Relaxed structures: Fm-3m RbH(110) on P3221 SiO2(01-11)

4 cells of RbH(110) on 3 of SiO2(01-11), with [1-12] along [1-213]; the film is strained by +0.1% and −0.6% in the plane and +0.2% along its normal. The learned potential PET-MAD placed the film on the substrate, for up to three pairs of terminations. DFT then relaxed up to 6 Å on each side of the interface, with the rest of the substrate held and the rest of the film rigid, and the same atoms of each slab alone.

The interface (36 H, 108 O, 36 Rb and 54 Si atoms), relaxed in r2SCAN+rVV10:
234
Lattice="-2.437 6.8404 0 -12.185 -6.8404 0 0 0 50.4" pbc="T T F"
O -13.514 -1.362 6.745
O -8.64 -1.362 6.745
O -3.766 -1.362 6.745
O -10.377 -3.368 7.544
O -7.94 3.472 7.544
O -3.065 3.472 7.544
Si -9.454 -2.025 7.859
Si -4.58 -2.025 7.859
Si -2.143 4.815 7.859
O -12.298 -5.225 8.009
O -9.861 1.616 8.009
O -4.987 1.616 8.009
Si -10.875 -4.575 8.429
Si -8.438 2.265 8.429
Si -3.564 2.265 8.429
O -10.539 -0.976 8.648
O -5.665 -0.976 8.648
O -12.319 0.99 8.558
O -7.445 0.99 8.558
O -2.571 0.99 8.558
O -3.228 5.864 8.648
Si -10.815 0.562 8.714
Si -5.941 0.562 8.714
Si -1.067 0.562 8.714
O -13.479 -2.534 9.217
O -8.605 -2.534 9.217
O -6.168 4.306 9.217
O -11.085 -4.132 9.99
O -8.648 2.708 9.99
O -3.774 2.708 9.99
Si -13.465 -2.137 10.748
Si -8.591 -2.137 10.748
O -10.47 0.84 10.66
O -5.596 0.84 10.66
O -0.722 0.84 10.66
Si -6.154 4.703 10.748
O -12.473 -0.868 11.032
O -7.599 -0.867 11.032
O -2.725 -0.868 11.032
Si -12.012 -4.604 11.182
Si -9.575 2.236 11.182
Si -4.701 2.236 11.182
O -10.006 -1.704 11.383
O -5.132 -1.704 11.383
O -2.695 5.136 11.383
O -13.042 -3.454 11.611
O -8.168 -3.454 11.611
Si -11.025 -0.511 11.602
Si -6.151 -0.511 11.602
Si -1.277 -0.511 11.602
O -5.731 3.386 11.611
O -11.078 -4.918 12.438
O -8.641 1.922 12.438
O -3.767 1.922 12.438
O -11.078 -0.194 13.178
O -6.204 -0.194 13.178
O -1.33 -0.194 13.178
Si -11.053 -4.657 14.033
Si -8.616 2.183 14.033
Si -3.742 2.183 14.033
O -12.947 -1.725 14.181
O -8.073 -1.725 14.181
O -3.199 -1.725 14.181
O -10.093 -3.396 14.354
O -7.656 3.445 14.354
O -2.782 3.444 14.354
Si -12.012 -0.438 14.469
Si -7.138 -0.438 14.469
Si -2.264 -0.438 14.469
O -12.53 -4.321 14.584
O -10.093 2.519 14.584
O -5.219 2.519 14.584
O -12.947 0.849 14.756
O -8.073 0.849 14.756
O -3.199 0.849 14.756
Si -13.49 -3.06 14.904
Si -8.616 -3.06 14.904
Si -6.179 3.78 14.904
O -11.078 -0.683 15.759
O -6.204 -0.683 15.759
O -1.33 -0.683 15.759
O -13.515 -2.799 16.5
O -8.641 -2.799 16.5
O -6.204 4.042 16.5
Si -11.053 -0.421 17.355
Si -6.179 -0.421 17.355
Si -1.305 -0.421 17.355
O -10.51 -4.33 17.503
O -8.073 2.51 17.503
O -3.199 2.51 17.503
O -10.093 0.84 17.675
O -5.219 0.84 17.675
O -0.345 0.84 17.675
Si -9.575 -3.043 17.79
Si -7.138 3.797 17.79
Si -2.264 3.797 17.79
O -12.53 -0.085 17.905
O -7.656 -0.085 17.905
O -2.782 -0.085 17.905
O -10.51 -1.756 18.078
O -5.636 -1.756 18.078
O -3.199 5.085 18.078
Si -11.053 -5.665 18.226
Si -8.616 1.176 18.226
Si -3.742 1.176 18.226
O -8.641 -3.287 19.081
O -6.204 3.553 19.081
O -1.33 3.553 19.081
O -11.078 -5.403 19.821
O -8.641 1.437 19.821
O -3.767 1.437 19.821
Si -13.495 -3.023 20.688
Si -8.581 -2.946 20.65
O -0.877 -0.112 20.693
Si -6.182 3.779 20.687
O -5.561 -0.135 20.763
O -7.575 -1.755 20.948
O -10.546 -0.062 20.865
Si -12.104 -5.706 21.045
O -12.478 -1.801 21
O -5.239 5.036 21.008
Si -9.484 1.105 21.133
Si -4.683 1.178 21.119
O -5.239 -2.753 21.215
O -10.029 -2.65 21.238
O -2.772 4.192 21.237
O -12.961 -4.38 21.382
O -5.674 2.423 21.38
O -8.043 -4.329 21.6
Si -11.049 -1.427 21.627
Si -6.095 -1.423 21.556
Si -3.775 5.43 21.564
O -11.227 -6.123 22.323
O -8.444 0.827 22.292
O -3.776 0.973 22.419
O -6.094 -1.104 23.123
O -3.804 5.773 23.13
O -10.969 -1.158 23.194
Si -8.43 -4.144 23.393
O -9.975 -4.36 23.67
O -8.018 -2.665 23.707
Si -10.988 -5.64 23.84
Si -8.482 1.09 23.92
O -12.935 -2.547 24.044
Si -3.661 1.241 24.017
O -5.723 4.23 23.956
O -10.045 1.528 24.087
O -7.556 2.367 24.161
O -2.606 2.44 24.248
Si -7.012 -1.532 24.42
Si -4.689 5.417 24.486
O -12.287 -5.101 24.605
Si -11.873 -1.387 24.572
O -8.036 -0.247 24.654
O -3.205 -0.104 24.75
O -12.755 0.022 24.677
O -5.075 1.712 24.666
Si -6.173 2.926 24.779
Si -1.187 2.95 24.828
O -6.343 -1.968 25.744
O -3.904 5.005 25.767
O -11.16 -1.723 25.912
H -6.348 3.17 26.222
H -1.265 3.218 26.263
Rb -9.028 -3.351 26.784
H -9.242 1.609 26.911
Rb -14.207 -0.298 27.088
Rb -6.968 0.21 27.321
Rb -3.74 2.783 27.356
H -1.692 1.184 27.685
Rb -3.038 -0.971 28.213
Rb -10.617 -0.177 28.539
Rb -8.293 3.455 28.745
H -10.356 -5.113 28.779
H -8.165 -1.683 28.979
H -5.78 2 29.015
Rb -12.776 -3.637 29.135
H -2.975 4.833 29.105
H -4.457 -1.666 30.784
H -9.289 1.74 30.939
Rb -9.254 -3.427 31.038
H -11.7 -1.678 30.952
Rb -14.217 -0.016 31.015
Rb -6.873 0.076 31.073
Rb -4.388 3.358 31.135
H -1.913 1.757 31.196
H -10.508 -5.099 33.113
Rb -12.945 -3.389 33.113
H -8.071 -1.679 33.113
Rb -10.508 0.031 33.113
Rb -3.197 0.031 33.113
H -5.634 1.741 33.113
Rb -8.071 3.451 33.113
H -3.197 5.162 33.113
Rb -9.29 -3.389 35.226
H -11.727 -1.679 35.226
H -4.416 -1.679 35.226
Rb -14.164 0.031 35.226
Rb -6.853 0.031 35.226
H -9.29 1.741 35.226
H -1.979 1.741 35.226
Rb -4.416 3.451 35.226
H -10.508 -5.099 37.338
Rb -12.945 -3.389 37.338
H -8.071 -1.679 37.338
Rb -10.508 0.031 37.338
Rb -3.197 0.031 37.338
H -5.634 1.741 37.338
Rb -8.071 3.451 37.338
H -3.197 5.162 37.338
H -11.733 -1.677 39.387
H -4.422 -1.677 39.387
H -9.296 1.743 39.387
H -1.985 1.743 39.387
Rb -9.304 -3.388 39.458
Rb -14.178 0.032 39.458
Rb -6.867 0.032 39.458
Rb -4.43 3.452 39.458
Rb -12.934 -3.378 41.542
Rb -10.497 0.042 41.542
Rb -3.186 0.042 41.542
Rb -8.06 3.462 41.542
H -10.514 -5.105 41.659
H -8.077 -1.685 41.659
H -5.64 1.736 41.659
H -3.203 5.156 41.659
H -11.721 -1.665 43.473
H -4.41 -1.665 43.473
H -9.284 1.755 43.473
H -1.973 1.755 43.473
Rb -9.289 -3.389 43.642
Rb -14.163 0.032 43.642
Rb -6.852 0.031 43.642
Rb -4.415 3.452 43.642

The strained slab of Fm-3m RbH(110) alone (36 H and 36 Rb atoms), relaxed in r2SCAN+rVV10:
72
Lattice="-2.437 6.8404 0 -12.185 -6.8404 0 0 0 30.24" pbc="T T F"
Rb -9.305 -3.284 6.726
Rb -14.179 0.136 6.726
Rb -6.868 0.136 6.726
Rb -4.431 3.556 6.726
H -11.745 -1.568 6.879
H -4.434 -1.568 6.879
H -9.308 1.852 6.879
H -1.997 1.852 6.879
H -10.528 -4.999 8.693
H -8.091 -1.579 8.693
H -5.654 1.842 8.693
H -3.217 5.262 8.693
Rb -12.958 -3.281 8.803
Rb -10.521 0.139 8.803
Rb -3.21 0.139 8.803
Rb -8.084 3.559 8.803
Rb -9.303 -3.284 10.882
Rb -14.177 0.137 10.882
Rb -6.866 0.137 10.882
Rb -4.429 3.557 10.882
H -11.746 -1.58 10.953
H -4.435 -1.58 10.953
H -9.309 1.84 10.953
H -1.998 1.84 10.953
H -10.523 -4.999 12.986
Rb -12.96 -3.289 12.986
H -8.086 -1.579 12.986
Rb -10.523 0.131 12.986
Rb -3.212 0.131 12.986
H -5.649 1.841 12.986
Rb -8.086 3.551 12.986
H -3.212 5.262 12.986
Rb -9.305 -3.289 15.098
H -11.742 -1.579 15.098
H -4.431 -1.579 15.098
Rb -14.179 0.131 15.098
Rb -6.868 0.131 15.098
H -9.305 1.841 15.098
H -1.994 1.841 15.098
Rb -4.431 3.551 15.098
H -10.523 -4.999 17.211
Rb -12.96 -3.289 17.211
H -8.086 -1.579 17.211
Rb -10.523 0.131 17.211
Rb -3.212 0.131 17.211
H -5.649 1.841 17.211
Rb -8.086 3.551 17.211
H -3.212 5.262 17.211
Rb -9.319 -3.288 19.33
H -11.748 -1.577 19.26
H -4.437 -1.577 19.26
Rb -14.193 0.132 19.33
Rb -6.882 0.132 19.33
H -9.311 1.843 19.26
H -2 1.843 19.26
Rb -4.445 3.552 19.33
Rb -12.95 -3.278 21.415
Rb -10.512 0.142 21.415
Rb -3.201 0.142 21.415
Rb -8.075 3.562 21.415
H -10.529 -5.005 21.531
H -8.092 -1.585 21.531
H -5.655 1.836 21.531
H -3.218 5.256 21.531
H -11.736 -1.565 23.346
H -4.425 -1.565 23.346
H -9.299 1.855 23.346
H -1.988 1.855 23.346
Rb -9.304 -3.289 23.514
Rb -14.178 0.131 23.514
Rb -6.867 0.131 23.514
Rb -4.43 3.552 23.514
